Relaxed structures: Cmcm Ca3VN3(001) on F-43m GaP(110)

2 cells of Ca3VN3(001) on 4 of GaP(110), with [110] along [1-1-2]; the film is strained by +0.0% and −4.7% in the plane and +1.4% along its normal. The learned potential PET-MAD placed the film on the substrate, for up to three pairs of terminations. DFT then relaxed up to 6 Å on each side of the interface, with the rest of the substrate held and the rest of the film rigid, and the same atoms of each slab alone.

The interface (54 Ca, 40 Ga, 54 N, 40 P and 18 V atoms), relaxed in r2SCAN+rVV10:
206
Lattice="3.8427 5.4344 0 -11.5282 5.4344 0 0 0 53.76" pbc="T T F"
P -0.006 1.202 6.684
P -7.692 6.637 6.684
P -3.849 6.637 6.684
P -0.006 6.637 6.684
Ga -1.927 2.338 7.284
Ga -9.613 7.773 7.284
Ga -5.77 7.773 7.284
Ga -1.927 7.773 7.284
Ga 0 0.001 8.734
Ga -7.686 5.435 8.734
Ga -3.843 5.435 8.734
Ga -0.001 5.435 8.734
P -5.766 4.078 8.819
P -1.923 4.078 8.819
P 1.919 4.078 8.819
P -5.766 9.512 8.819
P -0.001 1.336 10.711
Ga -1.92 2.704 10.748
P -7.686 6.77 10.711
P -3.843 6.77 10.711
P -0.001 6.77 10.711
Ga -9.606 8.138 10.748
Ga -5.763 8.138 10.748
Ga -1.92 8.138 10.748
Ga 0 0 12.647
P -5.764 4.076 12.647
P -1.921 4.076 12.647
P 1.921 4.076 12.647
Ga -7.685 5.434 12.647
Ga -3.843 5.434 12.647
Ga 0 5.434 12.647
P -5.764 9.51 12.647
P 0 1.359 14.568
Ga -5.764 2.717 14.568
Ga -1.921 2.717 14.568
Ga 1.921 2.717 14.568
P -7.685 6.793 14.568
P -3.843 6.793 14.568
P 0 6.793 14.568
Ga -5.764 8.152 14.568
Ga 0 0 16.49
P -5.764 4.076 16.49
P -1.921 4.076 16.49
P 1.921 4.076 16.49
Ga -7.685 5.434 16.49
Ga -3.843 5.434 16.49
Ga 0 5.434 16.49
P -5.764 9.51 16.49
P 0 1.359 18.411
Ga -5.764 2.717 18.411
Ga -1.921 2.717 18.411
Ga 1.921 2.717 18.411
P -7.685 6.793 18.411
P -3.843 6.793 18.411
P 0 6.793 18.411
Ga -5.764 8.152 18.411
P -5.729 4.059 20.323
P 1.904 4.082 20.321
Ga -7.659 5.394 20.319
P -5.764 9.501 20.324
Ga -7.691 10.84 20.278
P -1.938 4.094 20.358
Ga -3.85 5.469 20.351
Ga -0.015 5.465 20.397
Ga -9.558 7.985 22.093
P -0.076 1.456 22.151
Ga -5.76 8.114 22.232
Ga -5.787 2.804 22.321
Ga -2.007 2.816 22.34
P -7.651 6.699 22.256
P -3.806 6.82 22.261
P -0.02 6.8 22.397
Ga -7.628 10.552 23.548
P 1.99 3.92 24.004
P -5.744 4.156 24.182
P -5.806 9.427 24.185
Ga 0.061 5.302 24.261
Ga -3.931 5.692 24.348
P -1.95 4 24.376
Ga -7.715 5.564 24.353
Ca -4.127 2.743 26.132
N 0.589 5.862 26.205
V 1.719 4.369 26.282
Ca -7.303 7.922 26.553
Ca -0.935 1.778 26.665
Ca -9.676 5.269 26.723
V -3.976 6.973 26.658
Ca -6.614 4.341 26.908
N 3.324 4.849 26.871
Ca -1.684 5.165 26.921
N 1.149 2.91 27.018
N -2.293 7.402 27.035
N -5.029 8.373 27.021
N -4.327 5.307 27.087
N -1.017 1.665 29.273
Ca 1.309 2.311 29.326
V -2.037 3.137 29.291
N -1.632 4.905 29.347
N -9.563 5.452 29.303
Ca 0.581 5.833 29.337
V -7.834 5.918 29.314
N -7.537 7.7 29.29
Ca -5.231 8.515 29.347
Ca -7.944 10.179 29.275
N -6.751 4.486 29.398
Ca -4.404 4.993 29.394
Ca -2.136 7.515 29.354
N -3.74 2.701 29.512
Ca -0.868 1.627 31.884
N 1.368 2.485 31.882
Ca -3.932 2.654 31.883
Ca -6.632 4.344 31.884
V 1.688 4.265 31.883
Ca -1.703 5.112 31.884
N -4.396 5.202 31.882
Ca -9.696 5.371 31.883
N 0.625 5.708 31.881
V -4.077 6.982 31.883
N -2.341 7.425 31.889
Ca -7.467 7.829 31.884
N -5.139 8.425 31.881
N -8.105 10.142 31.889
N -1.005 1.729 34.447
Ca 1.325 2.322 34.443
N -3.8 2.729 34.437
V -2.063 3.172 34.442
N -6.769 4.446 34.447
Ca -4.439 5.039 34.443
N -1.742 4.95 34.447
N -9.564 5.447 34.437
Ca 0.493 5.808 34.442
V -7.827 5.89 34.442
Ca -2.209 7.498 34.443
N -7.506 7.668 34.447
Ca -5.271 8.525 34.442
Ca -7.973 10.216 34.443
Ca -0.868 1.627 37.003
N 1.368 2.485 37.001
Ca -3.932 2.654 37.002
Ca -6.632 4.344 37.003
V 1.688 4.265 37.002
Ca -1.703 5.112 37.003
N -4.396 5.202 37.001
Ca -9.696 5.371 37.002
N 0.625 5.708 37
V -4.077 6.982 37.002
N -2.341 7.425 37.008
Ca -7.467 7.829 37.003
N -5.139 8.425 37
N -8.105 10.142 37.008
N -1.005 1.729 39.566
Ca 1.325 2.322 39.562
N -3.8 2.729 39.556
V -2.063 3.172 39.562
N -6.769 4.446 39.566
Ca -4.439 5.039 39.562
N -1.742 4.95 39.566
N -9.564 5.447 39.556
Ca 0.493 5.808 39.561
V -7.827 5.89 39.562
Ca -2.209 7.498 39.562
N -7.506 7.668 39.566
Ca -5.271 8.525 39.561
Ca -7.973 10.216 39.562
Ca -0.868 1.627 42.122
N 1.368 2.485 42.12
Ca -3.932 2.654 42.122
Ca -6.632 4.344 42.122
V 1.688 4.265 42.121
Ca -1.703 5.112 42.122
N -4.396 5.202 42.12
Ca -9.696 5.371 42.122
N 0.625 5.708 42.119
V -4.077 6.982 42.121
N -2.341 7.425 42.127
Ca -7.467 7.829 42.122
N -5.139 8.425 42.119
N -8.105 10.142 42.127
N -1.006 1.73 44.626
Ca 1.324 2.316 44.639
N -6.77 4.447 44.626
N -1.74 4.936 44.623
Ca -4.44 5.033 44.639
Ca 0.523 5.802 44.629
Ca -2.219 7.481 44.607
N -7.504 7.653 44.623
Ca -5.241 8.519 44.629
Ca -7.983 10.199 44.607
N -3.798 2.718 44.654
V -2.067 3.167 44.665
N -9.562 5.435 44.654
V -7.831 5.885 44.665
N -2.368 7.418 47.025
N -8.132 10.136 47.025
Ca -0.872 1.578 47.078
N 1.355 2.475 47.094
Ca -6.636 4.295 47.078
V 1.666 4.256 47.148
N -4.409 5.192 47.094
Ca -1.692 5.176 47.074
N 0.616 5.715 47.087
V -4.098 6.973 47.148
Ca -7.457 7.893 47.074
N -5.148 8.433 47.087
Ca -3.988 2.623 47.177
Ca -9.752 5.341 47.177

The strained slab of Cmcm Ca3VN3(001) alone (54 Ca, 54 N and 18 V atoms), relaxed in r2SCAN+rVV10:
126
Lattice="3.8427 5.4344 0 -11.5282 5.4344 0 0 0 33.6" pbc="T T F"
V 1.687 4.284 6.539
V -4.077 7.002 6.539
N 1.399 2.479 6.644
Ca -3.992 2.645 6.561
N -4.365 5.196 6.644
Ca -9.756 5.362 6.561
Ca -0.854 1.597 6.666
Ca -6.618 4.314 6.666
Ca -1.68 5.214 6.668
N 0.641 5.764 6.66
Ca -7.444 7.931 6.668
N -5.123 8.481 6.66
N -2.35 7.45 6.757
N -8.114 10.168 6.757
Ca 1.352 2.358 9.114
N -3.768 2.747 9.131
V -2.048 3.192 9.067
Ca -4.412 5.075 9.114
N -9.532 5.464 9.131
Ca 0.561 5.815 9.123
V -7.813 5.91 9.067
Ca -5.203 8.532 9.123
N -0.977 1.761 9.16
N -6.741 4.478 9.16
N -1.721 4.961 9.158
Ca -2.191 7.505 9.162
N -7.485 7.678 9.158
Ca -7.955 10.223 9.162
Ca -0.852 1.658 11.686
N 1.384 2.516 11.684
Ca -3.917 2.685 11.685
V 1.703 4.296 11.685
Ca -6.616 4.375 11.686
Ca -1.687 5.143 11.686
N -4.38 5.233 11.684
Ca -9.681 5.402 11.685
N 0.641 5.739 11.683
V -4.061 7.013 11.685
N -2.325 7.456 11.691
Ca -7.451 7.86 11.686
N -5.123 8.456 11.683
N -8.09 10.173 11.691
N -0.989 1.76 14.249
Ca 1.341 2.353 14.245
N -3.784 2.76 14.239
V -2.047 3.203 14.244
N -6.753 4.477 14.249
N -1.726 4.981 14.248
Ca -4.423 5.07 14.245
N -9.548 5.477 14.239
Ca 0.509 5.839 14.244
V -7.811 5.921 14.244
Ca -2.193 7.529 14.245
N -7.49 7.698 14.248
Ca -5.255 8.556 14.244
Ca -7.957 10.246 14.245
Ca -0.852 1.658 16.805
N 1.384 2.516 16.803
Ca -3.917 2.685 16.804
V 1.703 4.296 16.804
Ca -6.616 4.375 16.805
Ca -1.687 5.143 16.805
N -4.38 5.233 16.803
Ca -9.681 5.402 16.804
N 0.641 5.739 16.802
V -4.061 7.013 16.804
N -2.325 7.456 16.81
Ca -7.451 7.86 16.805
N -5.123 8.456 16.802
N -8.09 10.173 16.81
N -0.989 1.76 19.368
Ca 1.341 2.353 19.364
N -3.784 2.76 19.358
V -2.047 3.203 19.363
N -6.753 4.477 19.368
N -1.726 4.981 19.367
Ca -4.423 5.07 19.364
N -9.548 5.477 19.358
Ca 0.509 5.839 19.363
V -7.811 5.921 19.363
Ca -2.193 7.529 19.364
N -7.49 7.698 19.367
Ca -5.255 8.556 19.363
Ca -7.957 10.246 19.364
Ca -0.852 1.658 21.924
N 1.384 2.516 21.922
Ca -3.917 2.685 21.923
V 1.703 4.296 21.923
Ca -6.616 4.375 21.924
Ca -1.687 5.143 21.924
N -4.38 5.233 21.922
Ca -9.681 5.402 21.923
N 0.641 5.739 21.921
V -4.061 7.013 21.923
N -2.325 7.456 21.929
Ca -7.451 7.86 21.924
N -5.123 8.456 21.921
N -8.09 10.173 21.929
N -0.99 1.761 24.428
Ca 1.339 2.347 24.44
N -6.754 4.478 24.428
N -1.724 4.967 24.425
Ca -4.425 5.064 24.44
Ca 0.539 5.832 24.431
Ca -2.203 7.512 24.409
N -7.488 7.684 24.425
Ca -5.225 8.55 24.431
Ca -7.967 10.23 24.409
N -3.782 2.749 24.456
V -2.051 3.198 24.466
N -9.546 5.466 24.456
V -7.815 5.915 24.466
N -2.352 7.449 26.827
N -8.116 10.166 26.827
Ca -0.856 1.609 26.88
N 1.371 2.506 26.895
Ca -6.62 4.326 26.88
N -4.394 5.223 26.895
Ca -1.677 5.207 26.876
N 0.632 5.746 26.889
Ca -7.441 7.924 26.876
N -5.132 8.464 26.889
Ca -3.972 2.654 26.979
V 1.682 4.287 26.95
Ca -9.736 5.372 26.979
V -4.082 7.004 26.95
